Relaxed crystal structures

TeCl (C2/m), relaxed in r2SCAN+D4:
{"group": "C2/m", "cell": {"a": 13.754, "b": 4.06, "c": 11.244, "beta": 130.16}, "sites": [["Te", "4i", 0.105, 0, 0.3035], ["Te", "4i", 0.2281, 0, 0.6596], ["Cl", "4i", 0.3294, 0, 0.932], ["Cl", "4i", 0.4693, 0, 0.3171]]}

Hg3Te2Cl2 (I213), relaxed in r2SCAN+D4:
{"group": "I2_13", "cell": {"a": 9.377}, "sites": [["Hg", "12b", 0.3129, 0, 0.25], ["Te", "8a", 0.2839, 0.2839, 0.2839], ["Cl", "8a", 0.0235, 0.0235, 0.0235]]}

RhTeCl (Pmmn), relaxed in r2SCAN+D4:
{"group": "Pmmn", "origin": 2, "cell": {"a": 5.244, "b": 3.723, "c": 7.193}, "sites": [["Rh", "2b", 0.25, 0.75, 0.1617], ["Te", "2a", 0.25, 0.25, 0.9156], ["Cl", "2a", 0.25, 0.25, 0.3854]]}

RhTeCl (P63mc), relaxed in r2SCAN+D4:
{"group": "P6_3mc", "cell": {"a": 3.675, "c": 11.985}, "sites": [["Rh", "2b", "1/3", "2/3", 0.125], ["Te", "2b", "2/3", "1/3", 0.007], ["Cl", "2a", 0, 0, 0.2469]]}

IrTeCl (P63mc), relaxed in r2SCAN+D4:
{"group": "P6_3mc", "cell": {"a": 3.737, "c": 11.908}, "sites": [["Ir", "2b", "1/3", "2/3", 0.125], ["Te", "2b", "2/3", "1/3", 0.0102], ["Cl", "2a", 0, 0, 0.2463]]}

IrTeCl (Pmmn), relaxed in r2SCAN+D4:
{"group": "Pmmn", "origin": 2, "cell": {"a": 5.228, "b": 3.775, "c": 7.183}, "sites": [["Ir", "2b", 0.25, 0.75, 0.1595], ["Te", "2a", 0.25, 0.25, 0.9165], ["Cl", "2a", 0.25, 0.25, 0.3851]]}

IrTeCl (P-3), relaxed in r2SCAN+D4:
{"group": "P-3", "cell": {"a": 6.541, "c": 11.655}, "sites": [["Ir", "2d", "1/3", "2/3", 0.0293], ["Ir", "2d", "2/3", "1/3", 0.269], ["Ir", "2c", 0, 0, 0.2375], ["Te", "6g", 0.3609, 0.0312, 0.1306], ["Cl", "6g", 0.3099, 0.2826, 0.3686]]}

IrTeCl (P-3m1), relaxed in r2SCAN+D4:
{"group": "P-3m1", "cell": {"a": 3.755, "c": 11.718}, "sites": [["Ir", "2c", 0, 0, 0.258], ["Te", "2d", "1/3", "2/3", 0.1428], ["Cl", "2d", "2/3", "1/3", 0.3781]]}

IrTeCl (P21/m), relaxed in r2SCAN+D4:
{"group": "P2_1/m", "cell": {"a": 11.172, "b": 3.753, "c": 7.314, "beta": 109.37}, "sites": [["Ir", "2e", 0.1228, 0.25, 0.2282], ["Ir", "2e", 0.3744, 0.75, 0.0686], ["Te", "2e", 0.1294, 0.75, 0.9924], ["Te", "2e", 0.3664, 0.25, 0.3039], ["Cl", "2e", 0.1273, 0.75, 0.4559], ["Cl", "2e", 0.3888, 0.25, 0.8379]]}

AuTe2Cl (Cmcm), relaxed in r2SCAN+D4:
{"group": "Cmcm", "cell": {"a": 4.051, "b": 12.04, "c": 8.828}, "sites": [["Au", "4c", 0, 0.587, 0.25], ["Te", "8f", 0, 0.1094, 0.0516], ["Cl", "4c", 0, 0.3359, 0.25]]}

IrTeCl (Pnma), relaxed in r2SCAN+D4:
{"group": "Pbnm", "cell": {"a": 5.724, "b": 12.776, "c": 3.773}, "sites": [["Ir", "4c", -0.0077, 0.8691, 0.25], ["Te", "4c", 0.2343, 0.0396, 0.25], ["Cl", "4c", 0.7643, 0.21, 0.25]]}

IrTeCl (P3m1), relaxed in r2SCAN+D4:
{"group": "P3m1", "cell": {"a": 3.741, "c": 5.953}, "sites": [["Ir", "1a", 0, 0, 0], ["Te", "1b", "1/3", "2/3", 0.7706], ["Cl", "1c", "2/3", "1/3", 0.2412]]}

IrTeCl (P3m1), relaxed in r2SCAN:
{"group": "P3m1", "cell": {"a": 3.749, "c": 6.256}, "sites": [["Ir", "1a", 0, 0, 0], ["Te", "1b", "1/3", "2/3", 0.7819], ["Cl", "1c", "2/3", "1/3", 0.2302]]}

IrTeCl (R3m), relaxed in r2SCAN+D4:
{"group": "R3m", "cell": {"a": 3.732, "c": 18.121}, "sites": [["Ir", "3a", 0, 0, 0], ["Te", "3a", 0, 0, 0.2578], ["Cl", "3a", 0, 0, 0.7464]]}

RhIr2Te3Cl3 (Cmc21), relaxed in r2SCAN+D4:
{"group": "Cmc2_1", "cell": {"a": 11.147, "b": 6.434, "c": 11.953}, "sites": [["Rh", "4a", 0, 0.3332, 0.125], ["Ir", "8b", 0.3333, 0.3332, 0.1227], ["Te", "4a", 0, 0.664, 0.0076], ["Te", "8b", 0.3346, 0.6678, 0.0077], ["Cl", "4a", 0, -0.008, 0.2451], ["Cl", "8b", 0.3288, 0.0038, 0.2451]]}

IrTeCl (P213), relaxed in r2SCAN+D4:
{"group": "P2_13", "cell": {"a": 6.299}, "sites": [["Ir", "4a", 0.0005, 0.0005, 0.0005], ["Te", "4a", 0.3755, 0.3755, 0.3755], ["Cl", "4a", 0.6632, 0.6632, 0.6632]]}

RhIr2Te3Cl3 (C2/m), relaxed in r2SCAN+D4:
{"group": "C2/m", "cell": {"a": 13.116, "b": 11.15, "c": 6.7, "beta": 119.04}, "sites": [["Rh", "4i", 0.2506, 0, 0.2525], ["Ir", "8j", 0.2463, 0.3324, 0.2484], ["Te", "4i", 0.3679, 0, 0.0366], ["Te", "8j", 0.3653, 0.3358, 0.0343], ["Cl", "4i", 0.3612, 0.5, 0.5266], ["Cl", "8j", 0.3662, 0.1713, 0.5361]]}

RhIr2Te3Cl3 (C2/m), relaxed in r2SCAN+D4:
{"group": "C2/m", "cell": {"a": 12.15, "b": 11.117, "c": 6.67, "beta": 102.16}, "sites": [["Rh", "4i", 0.2503, 0, 0.7477], ["Ir", "8j", 0.2482, 0.3323, 0.7473], ["Te", "4i", 0.3628, 0, 0.12], ["Te", "8j", 0.3623, 0.3351, 0.1204], ["Cl", "4i", 0.3602, 0.5, 0.6189], ["Cl", "8j", 0.3636, 0.1707, 0.6144]]}
